Relaxed crystal structures

V2O5 (C2/m), relaxed in r2SCAN+U+rVV10:
{"group": "C2/m", "cell": {"a": 11.628, "b": 3.593, "c": 9.4, "beta": 112.14}, "sites": [["V", "4i", 0.1197, 0, 0.1788], ["V", "4i", 0.8289, 0, 0.1798], ["O", "4i", 0.6478, 0, 0.1424], ["O", "4i", 0.9526, 0, 0.1077], ["O", "4i", 0.2793, 0, 0.1317], ["O", "4i", 0.1615, 0, 0.3571], ["O", "4i", 0.8956, 0, 0.3576]]}

V2O5 (Pnma), relaxed in r2SCAN+U+rVV10:
{"group": "Pnma", "cell": {"a": 9.041, "b": 5.85, "c": 7.622}, "sites": [["V", "4c", 0.0787, 0.25, 0.8179], ["V", "4c", 0.1792, 0.75, 0.6549], ["O", "8d", 0.0759, 0.0043, 0.6841], ["O", "4c", 0.2434, 0.25, 0.9408], ["O", "4c", 0.9376, 0.25, 0.9425], ["O", "4c", 0.3083, 0.75, 0.7925]]}

V4O9 (C2/m), relaxed in r2SCAN+U+rVV10:
{"group": "C2/m", "cell": {"a": 11.682, "b": 3.674, "c": 14.443, "beta": 94.83}, "sites": [["V", "4i", 0.0436, 0, 0.3214], ["V", "4i", 0.3406, 0, 0.3176], ["V", "4i", 0.1558, 0, 0.1305], ["V", "4i", 0.8558, 0, 0.1159], ["O", "4i", 0.5067, 0, 0.3018], ["O", "4i", 0.1848, 0, 0.2746], ["O", "4i", 0.8684, 0, 0.29], ["O", "4i", 0.0738, 0, 0.4284], ["O", "4i", 0.3322, 0, 0.4246], ["O", "4i", 0.6945, 0, 0.1287], ["O", "4i", 0.0153, 0, 0.1544], ["O", "4i", 0.3311, 0, 0.1491], ["O", "4i", 0.8629, 0, 0.001]]}

V2O5 (Pnma), relaxed in HSE06+D3:
{"group": "Pnma", "cell": {"a": 15.338, "b": 3.507, "c": 6.227}, "sites": [["V", "4c", 0.8708, 0.25, 0.7432], ["V", "4c", 0.9535, 0.25, 0.1955], ["O", "4c", 0.0148, 0.25, 0.8515], ["O", "4c", 0.0899, 0.25, 0.2616], ["O", "4c", 0.8629, 0.25, 0.0396], ["O", "4c", 0.7733, 0.25, 0.6841], ["O", "4c", 0.9167, 0.25, 0.4372]]}

V2TeO8 (P-3), relaxed in r2SCAN+U+rVV10:
{"group": "P-3", "cell": {"a": 5.227, "c": 6.544}, "sites": [["Te", "1a", 0, 0, 0], ["V", "2d", "1/3", "2/3", 0.2592], ["O", "2d", "1/3", "2/3", 0.4996], ["O", "6g", 0.2662, 0.3179, 0.1705]]}

V2O5 (P4/nmm), relaxed in r2SCAN+U+rVV10:
{"group": "P4/nmm", "origin": 2, "cell": {"a": 6.489, "c": 4.124}, "sites": [["V", "2a", 0.75, 0.25, 0], ["V", "2c", 0.25, 0.25, 0.1402], ["O", "2c", 0.25, 0.25, 0.7561], ["O", "8i", 0.25, 0.5329, 0.2347]]}
